Relaxed structures from a DFT study of these cases:
- an O vacancy with 2 Al in place of Zr and Hf beside it near the interface of orthorhombic Hf0.5Zr0.5O2(100) on amorphous SiO2
- an O vacancy near the interface of orthorhombic Hf0.5Zr0.5O2(100) on amorphous SiO2

They can include metastable forms and reference structures, such as a clean host or a free molecule. Learned potentials proposed many of the starting structures, and made any amorphous part.

A periodic cell (Al2Hf24O173Si37Zr24, charge -2), relaxed in r2SCAN:
260
Lattice="11.3069 0 0 0.0483 11.343 0 0 0 25.8547" pbc="T T T"
O 9.709 7.975 0.008
O 11.201 10.247 0.042
O 2.904 5.995 0.124
O 6.741 1.049 0.154
O 9.322 1.843 0.22
O 4.978 7.627 0.208
O 7.293 8.835 0.237
O 0.384 6.784 0.284
O 4.906 4.112 0.377
O 2.458 10.906 0.36
Zr 9.128 4.107 0.933
Zr 2.423 1.83 0.974
Hf 1.121 4.982 0.976
Hf 3.581 9.304 1.074
Zr 11.313 8.588 1.213
Zr 4.665 5.826 1.3
Zr 6.856 10.678 1.285
Hf 10.47 0.603 1.438
Hf 5.919 2.767 1.352
Hf 8.247 7.383 1.398
O 8.817 10.737 1.728
O 4.263 1.586 1.763
O 10.936 3.664 1.795
O 6.618 6.183 1.838
O 1.891 8.429 1.858
O 0.953 1.075 2.45
O 7.703 3.301 2.397
O 2.038 3.396 2.429
O 5.319 10.065 2.379
O 3.193 5.564 2.635
O 8.918 5.593 2.555
O 4.183 7.885 2.631
O 9.922 7.914 2.557
O 6.486 1.007 2.741
O 11.05 10.23 2.692
O 0.706 6.115 2.895
O 7.498 8.69 2.924
O 5.3 4.035 2.972
O 3.023 10.713 3.006
O 9.792 1.617 3.077
Zr 4.61 0.495 3.635
Zr 0.272 2.851 3.62
Zr 2.452 7.316 3.63
Zr 7.093 5.095 3.655
Zr 9.288 9.696 3.745
Hf 5.678 8.578 3.949
Hf 7.963 1.793 4.028
Hf 3.455 4.071 4.031
Hf 10.324 6.288 4.025
Hf 1.277 10.879 3.999
O 3.508 1.984 4.433
O 5.859 6.516 4.438
O 10.339 4.227 4.476
O 1.281 8.797 4.479
O 8.1 11.092 4.514
O 0.527 1.284 5.017
O 7.307 3.532 5.036
O 9.589 8.086 5.034
O 5.084 10.314 4.995
O 2.795 5.804 5.119
O 1.681 3.576 5.202
O 8.503 5.811 5.204
O 3.958 8.048 5.205
O 10.749 10.379 5.289
O 6.189 1.273 5.352
O 6.989 8.809 5.629
O 9.217 2.001 5.707
O 4.699 4.214 5.71
O 0.231 6.521 5.674
O 2.494 11.081 5.72
Zr 2.29 1.84 6.286
Zr 9.126 4.042 6.311
Zr 4.618 6.336 6.302
Zr 0.104 8.631 6.296
Zr 6.851 10.886 6.343
Hf 8.139 7.433 6.579
Hf 3.642 9.613 6.572
Hf 10.406 0.639 6.66
Hf 5.868 2.836 6.725
Hf 1.42 5.166 6.687
O 10.989 4.039 7.134
O 6.48 6.237 7.071
O 1.939 8.435 7.103
O 4.095 1.704 7.21
O 8.715 10.869 7.152
O 0.86 1.184 7.596
O 9.931 7.922 7.578
O 5.345 10.253 7.603
O 7.632 3.425 7.679
O 3.2 5.691 7.729
O 8.793 5.674 7.824
O 4.38 7.949 7.78
O 2.067 3.428 7.914
O 11.099 10.236 7.914
O 6.49 1.165 8.037
O 7.541 8.654 8.247
O 9.776 1.864 8.321
O 0.798 6.266 8.348
O 5.27 4.036 8.382
O 3 10.432 8.41
Zr 0.227 2.864 8.915
Zr 6.958 5.242 8.93
Zr 2.589 7.5 8.928
Zr 9.267 9.757 8.869
Zr 4.403 0.535 8.963
Hf 10.247 6.336 9.11
Hf 5.726 8.77 9.287
Hf 7.921 1.889 9.352
Hf 3.508 4.17 9.403
Hf 1.292 10.769 9.466
O 5.881 6.709 9.699
O 10.414 4.365 9.814
O 1.226 8.651 9.927
O 8.583 11.338 9.917
O 9.6 8.071 10.088
O 0.419 1.244 10.177
O 5.309 10.579 10.215
O 4.066 2.22 10.271
O 2.734 5.886 10.287
O 7.333 3.706 10.365
O 8.483 5.934 10.397
O 3.982 8.185 10.377
O 1.712 3.538 10.534
O 10.722 10.184 10.545
O 6.567 1.429 10.879
O 4.767 4.558 11.049
Al 11.107 8.457 11.025
O 7.077 8.96 10.951
O 9.263 2.226 11.134
O 11.32 6.626 11.055
Zr 2.344 1.58 11.184
Zr 9.099 4.244 11.474
Zr 4.531 6.61 11.542
O 1.867 10.848 11.451
Hf 9.968 0.406 11.624
Hf 1.232 5.314 11.828
Hf 8.259 7.545 11.787
Zr 6.59 10.924 11.899
Hf 5.906 3.068 12.007
O 6.531 6.348 12.173
O 10.968 3.927 12.444
O 10.052 8.46 12.583
O 8.457 11.116 12.59
O 0.582 1.444 12.713
O 2.809 6.293 12.713
O 8.958 5.784 12.991
O 5.696 1.347 13.121
O 3.102 0.865 13.163
O 7.587 3.745 13.175
Al 1.564 11.127 13.177
O 1.986 3.545 13.263
O 5.206 10.358 13.298
O 11.046 10.671 13.296
Si 0.474 2.908 13.375
O 4.58 3.597 13.509
O 4.775 7.428 13.498
O 7.462 8.172 13.57
Si 6.3 7.078 13.674
Si 4.55 0.411 13.826
O 0.774 5.912 13.802
Si 10.326 9.354 13.931
Si 8.038 5.039 14.124
Si 3.251 3.714 14.346
Si 2.252 6.319 14.291
O 2.256 10.087 14.368
O 6.763 5.881 14.698
O 11.172 2.743 14.823
O 0.143 8.617 14.826
O 9.126 9.583 15.009
O 3.05 5.139 15.067
O 2.45 7.589 15.259
Si 1.648 8.975 15.321
O 4.536 0.652 15.471
O 2.87 2.599 15.475
O 8.954 4.845 15.459
O 0.333 0.358 16.014
Si 11.114 1.878 16.166
Si 4.019 1.902 16.365
O 9.441 7.354 16.422
O 9.551 1.763 16.546
Si 9.077 8.942 16.501
O 5.122 3.099 16.551
Si 9.463 5.762 16.703
O 1.499 9.524 16.864
O 10.895 5.148 17.175
Si 0.314 10.57 17.205
O 0.613 2.723 17.285
O 7.628 9.12 17.276
O 10.2 9.779 17.351
O 7.52 3.035 17.483
Si 6.036 3.527 17.804
O 3.52 1.533 17.884
Si 8.812 2.207 17.903
O 8.591 5.519 18.03
Si 11.18 3.875 18.146
O 6.054 5.109 18.181
O 0.438 0.13 18.547
O 8.385 0.875 18.687
O 9.838 3.15 18.743
Si 7.011 8.89 18.778
Si 7.328 5.789 18.958
O 5.517 2.692 19.089
O 5.413 9.023 19.136
O 7.299 7.369 19.197
Si 4.151 1.871 19.353
O 0.801 4.317 19.367
O 1.344 6.912 19.687
O 7.739 9.93 19.776
O 0.7 9.418 19.942
Si 8.506 11.319 20.015
O 4.54 0.5 20.092
Si 0.238 10.944 20.055
O 7.498 5.086 20.401
Si 1.235 5.456 20.394
O 3.269 2.697 20.452
O 3.133 8.714 20.511
O 10.003 10.993 20.458
Si 1.586 8.254 20.564
Si 4.742 8.792 20.615
O 2.694 5.159 20.988
O 0.98 0.468 21.143
O 7.828 0.84 21.199
O 5.117 4.363 21.22
O 5.285 7.452 21.345
Si 3.602 3.936 21.481
O 0.212 5.549 21.648
Si 4.648 0.163 21.68
Si 6.628 4.626 21.681
O 5.168 9.97 21.653
O 0.987 8.008 22.054
O 7.276 3.257 22.22
O 3.234 0.305 22.388
Si 7.181 1.664 22.396
O 5.647 1.158 22.475
Si 1.683 0.646 22.579
O 6.562 5.768 22.83
Si 0.458 6.661 22.817
Si 5.522 7.017 22.895
O 1.44 2.142 23.142
O 3.413 3.688 23.071
O 4.136 6.666 23.626
O 8.021 1.357 23.747
O 10.411 6.772 23.675
O 6.213 8.223 23.742
O 1.181 10.926 23.675
O 1.659 6.27 23.798
Si 2.539 2.846 24.158
Si 2.873 6.952 24.65
O 3.329 1.712 24.964
O 2.719 8.482 25.131
Si 7.926 1.879 25.259
Si 10.218 6.437 25.273
Si 5.907 8.67 25.254
Si 1.14 11.089 25.272
O 1.892 3.578 25.497
O 10.717 4.799 25.517
O 7.456 3.389 25.604
O 5.23 10.094 25.62
O 0.602 1.218 25.778
O 8.661 5.888 25.794

A periodic cell (Al2Hf24O173Si37Zr24, charge -1, net moment 1 μB), relaxed in r2SCAN:
260
Lattice="11.3069 0 0 0.0483 11.343 0 0 0 25.8547" pbc="T T T"
O 9.709 7.987 0.007
O 11.205 10.262 0.045
O 2.901 6.007 0.128
O 6.746 1.063 0.15
O 9.325 1.858 0.231
O 4.973 7.647 0.218
O 7.292 8.844 0.241
O 0.379 6.79 0.292
O 4.908 4.123 0.376
O 2.461 10.918 0.364
Zr 9.134 4.116 0.93
Zr 2.432 1.839 0.965
Hf 1.122 4.986 0.96
Hf 3.583 9.311 1.065
Zr 11.316 8.599 1.204
Hf 5.927 2.779 1.342
Zr 4.663 5.837 1.291
Zr 6.859 10.692 1.276
Hf 10.477 0.611 1.433
Hf 8.249 7.397 1.396
O 8.823 10.741 1.727
O 4.271 1.6 1.763
O 10.94 3.683 1.804
O 6.617 6.197 1.841
O 1.889 8.45 1.871
O 7.706 3.319 2.4
O 2.045 3.41 2.432
O 5.327 10.083 2.384
O 0.957 1.086 2.451
O 3.201 5.583 2.637
O 8.919 5.608 2.564
O 4.182 7.908 2.646
O 9.927 7.925 2.555
O 6.5 1.021 2.732
O 11.056 10.237 2.7
O 0.714 6.135 2.908
O 7.5 8.693 2.938
O 5.304 4.047 2.975
O 3.03 10.732 3.019
O 9.802 1.63 3.079
Zr 4.62 0.514 3.625
Zr 0.283 2.856 3.616
Zr 7.086 5.12 3.642
Zr 2.449 7.337 3.628
Zr 9.293 9.694 3.735
Hf 7.972 1.811 4.01
Hf 3.453 4.087 4.016
Hf 10.33 6.301 4.019
Hf 5.667 8.602 3.953
Hf 1.283 10.889 3.996
O 3.522 2.001 4.435
O 5.848 6.541 4.448
O 10.352 4.242 4.489
O 1.285 8.806 4.507
O 8.114 11.103 4.502
O 0.535 1.289 5.02
O 7.315 3.551 5.033
O 9.596 8.092 5.038
O 5.089 10.342 5.011
O 2.798 5.824 5.118
O 1.696 3.578 5.21
O 8.498 5.822 5.204
O 3.95 8.099 5.246
O 6.212 1.293 5.327
O 10.753 10.383 5.304
O 6.997 8.818 5.634
O 9.216 2.008 5.713
O 4.709 4.252 5.702
O 0.243 6.542 5.688
O 2.497 11.093 5.728
Zr 2.325 1.83 6.294
Zr 9.128 4.055 6.292
Zr 4.612 6.373 6.287
Zr 0.112 8.644 6.302
Zr 6.878 10.886 6.289
Hf 10.412 0.643 6.649
Hf 8.144 7.435 6.576
Hf 3.65 9.683 6.638
Hf 5.873 2.877 6.659
Hf 1.419 5.164 6.665
O 10.984 4.046 7.14
O 6.466 6.246 7.086
O 8.72 10.844 7.148
O 4.162 1.708 7.169
O 1.933 8.564 7.204
O 0.857 1.202 7.594
O 9.932 7.931 7.584
O 5.406 10.249 7.62
O 7.634 3.424 7.685
O 3.197 5.695 7.718
O 8.791 5.674 7.814
O 4.345 7.974 7.814
O 2.062 3.426 7.899
O 11.081 10.253 7.94
O 6.559 1.144 7.984
O 9.765 1.851 8.331
O 0.798 6.267 8.348
O 7.54 8.605 8.276
O 5.276 3.997 8.389
O 3.067 10.709 8.466
Zr 0.213 2.882 8.894
Zr 6.964 5.222 8.915
Zr 9.235 9.755 8.876
Zr 4.771 0.621 8.955
Zr 2.579 7.465 8.952
Hf 10.239 6.339 9.102
Hf 5.717 8.701 9.293
Hf 7.954 1.92 9.359
Hf 3.481 4.139 9.35
Hf 1.262 10.734 9.437
O 5.834 6.637 9.714
O 10.371 4.353 9.807
O 1.218 8.662 9.941
O 8.503 11.335 9.934
O 3.774 2.115 9.979
O 0.402 1.223 10.148
O 9.591 8.063 10.09
O 5.268 10.483 10.215
O 2.734 5.842 10.291
O 7.335 3.699 10.399
O 8.47 5.931 10.393
O 3.963 8.129 10.408
O 1.632 3.546 10.528
O 10.683 10.182 10.552
O 6.301 1.434 10.675
O 11.316 6.617 11.046
Al 11.089 8.45 11.031
O 7.063 8.929 10.963
O 9.206 2.204 11.144
O 4.708 4.409 11.065
Zr 2.237 1.574 11.197
O 1.851 10.851 11.436
Zr 9.1 4.255 11.483
Zr 4.513 6.54 11.548
Hf 9.931 0.387 11.646
Hf 1.216 5.295 11.828
Hf 8.25 7.522 11.798
Zr 6.551 10.898 11.851
Hf 5.945 3.101 12.077
O 6.517 6.274 12.179
O 10.952 3.907 12.453
O 10.036 8.446 12.584
O 8.399 11.134 12.585
O 0.544 1.436 12.726
O 2.794 6.254 12.718
O 8.958 5.778 12.996
O 3.093 0.864 13.144
O 5.703 1.334 13.06
O 7.622 3.726 13.214
Al 1.553 11.104 13.181
O 1.99 3.516 13.256
O 5.192 10.358 13.258
O 11.03 10.65 13.29
Si 0.464 2.906 13.398
O 4.763 7.38 13.486
O 4.604 3.587 13.554
O 7.437 8.133 13.563
Si 6.286 7.028 13.675
Si 4.547 0.413 13.8
O 0.757 5.884 13.805
Si 10.324 9.327 13.94
Si 8.064 5.034 14.156
Si 2.233 6.292 14.297
Si 3.247 3.694 14.361
O 2.262 10.064 14.352
O 6.766 5.852 14.711
O 11.185 2.752 14.849
O 0.152 8.597 14.815
O 9.119 9.555 15.006
O 3.029 5.115 15.076
O 2.451 7.569 15.25
Si 1.656 8.958 15.317
O 4.564 0.66 15.435
O 2.872 2.57 15.476
O 8.986 4.854 15.476
O 0.36 0.356 16.007
Si 11.131 1.871 16.187
Si 4.038 1.889 16.363
O 9.463 7.355 16.443
O 5.125 3.098 16.545
Si 9.083 8.939 16.515
O 9.568 1.742 16.555
Si 9.488 5.765 16.733
O 1.509 9.513 16.853
O 10.916 5.144 17.195
Si 0.332 10.567 17.201
O 0.627 2.715 17.305
O 7.636 9.12 17.285
O 10.212 9.79 17.337
O 7.531 3.031 17.454
Si 6.049 3.525 17.796
O 3.551 1.502 17.877
Si 8.814 2.199 17.901
O 8.607 5.516 18.049
Si 11.188 3.865 18.166
O 6.07 5.105 18.177
O 0.464 0.124 18.541
O 8.368 0.875 18.686
O 9.838 3.142 18.743
Si 7.015 8.89 18.789
Si 7.335 5.787 18.967
O 5.535 2.685 19.078
O 5.418 9.027 19.143
O 7.302 7.367 19.2
Si 4.171 1.862 19.35
O 0.802 4.302 19.392
O 1.345 6.904 19.69
O 7.748 9.927 19.786
O 0.696 9.41 19.934
Si 0.249 10.94 20.049
Si 8.51 11.321 20.015
O 4.562 0.499 20.102
O 3.279 2.696 20.435
O 7.503 5.088 20.411
Si 1.238 5.452 20.404
O 10.014 11.007 20.442
O 3.132 8.714 20.508
Si 1.587 8.251 20.561
Si 4.74 8.792 20.619
O 2.7 5.157 20.994
O 0.996 0.457 21.139
O 7.842 0.842 21.205
O 5.125 4.355 21.213
O 5.283 7.45 21.348
Si 3.61 3.93 21.47
Si 4.661 0.162 21.69
Si 6.631 4.624 21.687
O 0.215 5.549 21.658
O 5.164 9.963 21.665
O 0.991 8.011 22.054
O 7.28 3.258 22.231
O 3.247 0.321 22.395
Si 7.194 1.663 22.4
O 5.665 1.147 22.491
Si 1.692 0.646 22.575
O 6.553 5.763 22.839
Si 0.455 6.668 22.817
Si 5.521 7.018 22.896
O 1.44 2.141 23.142
O 3.421 3.683 23.063
O 4.133 6.68 23.634
O 10.409 6.783 23.677
O 6.216 8.221 23.747
O 1.192 10.927 23.676
O 8.042 1.362 23.75
O 1.651 6.278 23.809
Si 2.542 2.849 24.148
Si 2.867 6.962 24.649
O 3.332 1.721 24.967
O 2.71 8.491 25.142
Si 7.936 1.89 25.256
Si 10.216 6.448 25.27
Si 5.907 8.679 25.252
Si 1.146 11.099 25.269
O 1.896 3.586 25.491
O 10.717 4.806 25.513
O 7.462 3.399 25.606
O 5.233 10.106 25.62
O 0.606 1.228 25.779
O 8.663 5.898 25.802

A periodic cell (Al2Hf24O173Si37Zr24, charge -2), relaxed in r2SCAN:
260
Lattice="11.3069 0 0 0.0483 11.343 0 0 0 25.8547" pbc="T T T"
O 9.694 7.985 0.008
O 11.192 10.255 0.034
O 6.734 1.057 0.148
O 9.314 1.864 0.25
O 2.886 6 0.157
O 4.957 7.638 0.227
O 7.274 8.838 0.242
O 0.36 6.783 0.302
O 4.895 4.123 0.379
O 2.447 10.914 0.368
Zr 9.118 4.116 0.943
Zr 2.415 1.836 0.97
Hf 1.103 4.978 0.971
Hf 3.567 9.314 1.09
Zr 11.304 8.598 1.206
Hf 5.911 2.777 1.349
Zr 4.653 5.831 1.311
Zr 6.846 10.689 1.282
Hf 10.464 0.609 1.439
Hf 8.236 7.395 1.403
O 8.809 10.738 1.721
O 4.257 1.594 1.758
O 10.923 3.672 1.806
O 6.607 6.193 1.845
O 1.875 8.436 1.869
O 0.946 1.082 2.448
O 7.692 3.314 2.406
O 2.028 3.409 2.427
O 5.318 10.074 2.389
O 8.906 5.605 2.566
O 9.917 7.921 2.559
O 6.482 1.018 2.729
O 3.195 5.577 2.656
O 4.167 7.903 2.652
O 11.04 10.236 2.688
O 0.7 6.116 2.909
O 7.489 8.686 2.94
O 5.291 4.041 2.975
O 3.016 10.714 2.999
O 9.787 1.621 3.087
Zr 4.605 0.507 3.63
Zr 0.267 2.853 3.627
Zr 2.437 7.329 3.641
Zr 7.075 5.116 3.658
Zr 9.282 9.691 3.743
Hf 7.952 1.811 4.021
Hf 3.44 4.08 4.032
Hf 10.316 6.297 4.026
Hf 5.659 8.59 3.965
Hf 1.267 10.882 3.991
O 3.501 1.992 4.424
O 5.832 6.53 4.447
O 10.336 4.237 4.49
O 1.251 8.794 4.482
O 8.097 11.099 4.496
O 0.512 1.283 5.012
O 7.299 3.554 5.042
O 9.577 8.09 5.046
O 5.073 10.336 5.008
O 2.77 5.816 5.124
O 1.686 3.56 5.213
O 8.485 5.824 5.207
O 3.94 8.089 5.241
O 6.193 1.294 5.318
O 10.74 10.379 5.286
O 6.974 8.806 5.645
O 9.178 2.009 5.728
O 4.695 4.247 5.702
O 0.217 6.527 5.691
O 2.494 11.089 5.692
Zr 2.308 1.81 6.302
Zr 9.115 4.071 6.317
Zr 4.583 6.361 6.304
Zr 0.088 8.633 6.301
Zr 6.859 10.891 6.303
Hf 10.366 0.637 6.64
Hf 8.129 7.431 6.602
Hf 3.648 9.686 6.628
Hf 5.865 2.875 6.676
Hf 1.389 5.139 6.68
O 4.147 1.718 7.15
O 10.966 3.985 7.136
O 6.446 6.223 7.09
O 1.931 8.573 7.137
O 8.693 10.819 7.135
O 0.836 1.14 7.579
O 9.914 7.936 7.607
O 5.396 10.242 7.619
O 7.633 3.426 7.706
O 3.175 5.663 7.705
O 8.793 5.683 7.828
O 4.31 7.973 7.817
O 2.017 3.402 7.918
O 11.023 10.242 7.888
O 6.535 1.161 7.967
O 0.773 6.249 8.329
O 7.524 8.566 8.301
O 9.761 1.789 8.378
O 5.251 3.948 8.417
O 3.043 10.79 8.401
Zr 6.959 5.217 8.931
Zr 2.54 7.454 8.94
Zr 9.211 9.755 8.932
Zr 4.756 0.65 8.978
Zr 0.207 2.868 8.952
Hf 10.237 6.418 9.155
Hf 5.695 8.687 9.301
Hf 1.212 10.764 9.253
Hf 7.941 1.902 9.385
Hf 3.444 4.077 9.383
O 5.764 6.597 9.703
O 1.149 8.713 9.695
O 10.366 4.376 9.813
O 3.532 1.996 9.942
O 8.311 11.286 9.885
O 0.602 1.209 10.09
O 9.646 8.139 10.172
O 5.235 10.47 10.171
O 2.721 5.829 10.271
O 7.313 3.71 10.422
O 8.457 5.975 10.387
O 3.904 8.127 10.435
O 10.716 10.296 10.538
O 1.601 3.564 10.597
O 6.171 1.474 10.658
O 7.019 8.908 10.945
O 0.029 6.643 11.016
O 9.203 2.211 11.121
O 4.647 4.321 11.081
Al 11.27 8.525 11.213
O 2.228 10.932 11.177
Zr 2.217 1.61 11.511
Zr 9.076 4.282 11.477
Zr 4.486 6.496 11.534
Hf 9.995 0.401 11.762
Hf 1.188 5.307 11.819
Hf 8.273 7.571 11.826
Zr 6.576 10.909 11.78
Hf 5.956 3.1 12.145
O 6.48 6.267 12.173
Al 1.937 9.679 12.418
O 10.883 4.024 12.504
O 8.356 11.142 12.519
O 0.361 1.581 12.573
O 2.825 6.106 12.747
O 9.943 8.493 12.655
O 3.46 1.162 13.019
O 8.93 5.839 12.996
O 6.022 1.375 13.195
O 1.952 3.42 13.243
O 7.638 3.775 13.232
O 5.208 10.433 13.204
Si 0.358 2.945 13.394
O 4.717 7.414 13.44
O 10.783 10.812 13.392
O 7.37 8.179 13.546
O 4.613 3.614 13.611
Si 6.24 7.058 13.645
Si 4.742 0.525 13.801
O 0.729 5.884 13.796
Si 10.263 9.42 13.975
O 2.41 9.941 14.081
Si 8.048 5.097 14.16
Si 2.205 6.245 14.3
Si 3.215 3.643 14.363
O 6.737 5.903 14.707
O 0.157 8.738 14.828
O 11.144 2.775 14.866
O 2.933 5.043 15.108
O 9.073 9.532 15.095
O 2.419 7.542 15.214
Si 1.721 8.997 15.178
O 4.669 0.706 15.446
O 2.867 2.516 15.485
O 8.962 4.909 15.488
O 0.376 0.363 15.996
Si 11.113 1.848 16.173
Si 4.064 1.898 16.37
O 9.542 7.354 16.517
O 9.548 1.704 16.553
O 5.083 3.167 16.579
Si 9.166 8.937 16.588
O 1.687 9.595 16.709
Si 9.499 5.766 16.762
Si 0.462 10.556 17.147
O 10.907 5.095 17.212
O 0.598 2.673 17.322
O 7.518 3.068 17.409
O 7.741 9.112 17.408
O 10.353 9.764 17.363
Si 6.047 3.564 17.804
O 3.601 1.48 17.885
Si 8.766 2.187 17.869
O 8.619 5.527 18.086
Si 11.158 3.815 18.181
O 6.085 5.137 18.223
O 0.677 0.05 18.519
O 8.24 0.884 18.652
O 9.796 3.098 18.744
Si 7.072 8.885 18.88
Si 7.36 5.791 19.021
O 5.565 2.702 19.088
O 5.458 9.007 19.175
O 7.349 7.364 19.318
Si 4.215 1.854 19.352
O 0.755 4.253 19.423
O 1.307 6.865 19.698
O 7.761 9.95 19.887
Si 8.465 0.025 19.992
O 0.626 9.36 19.993
Si 0.303 10.926 20.003
O 4.622 0.499 20.114
O 10.057 11.12 20.284
O 3.303 2.676 20.433
O 7.519 5.053 20.448
Si 1.21 5.413 20.414
O 3.111 8.69 20.449
Si 1.569 8.214 20.562
Si 4.718 8.765 20.617
O 2.681 5.127 20.985
O 1.023 0.416 21.135
O 7.929 0.903 21.213
O 5.118 4.362 21.226
O 5.235 7.423 21.363
Si 3.607 3.914 21.47
Si 4.677 0.145 21.699
Si 6.622 4.617 21.717
O 0.206 5.515 21.684
O 5.112 9.93 21.68
O 1.037 7.96 22.076
O 7.247 3.254 22.291
O 3.267 0.357 22.398
Si 7.225 1.655 22.42
O 5.719 1.08 22.507
Si 1.702 0.638 22.572
Si 0.462 6.635 22.839
O 6.541 5.767 22.856
Si 5.493 7.008 22.913
O 1.427 2.132 23.134
O 3.413 3.666 23.061
O 4.114 6.656 23.657
O 10.408 6.779 23.684
O 1.208 10.919 23.675
O 8.071 1.354 23.769
O 1.641 6.234 23.843
O 6.184 8.221 23.752
Si 2.525 2.841 24.148
Si 2.852 6.948 24.675
O 3.313 1.712 24.966
O 2.691 8.48 25.149
Si 7.93 1.887 25.271
Si 10.203 6.444 25.278
Si 5.885 8.674 25.262
Si 1.137 11.094 25.269
O 1.88 3.581 25.488
O 10.699 4.801 25.519
O 7.448 3.396 25.611
O 5.213 10.101 25.629
O 0.592 1.222 25.775
O 8.649 5.896 25.804
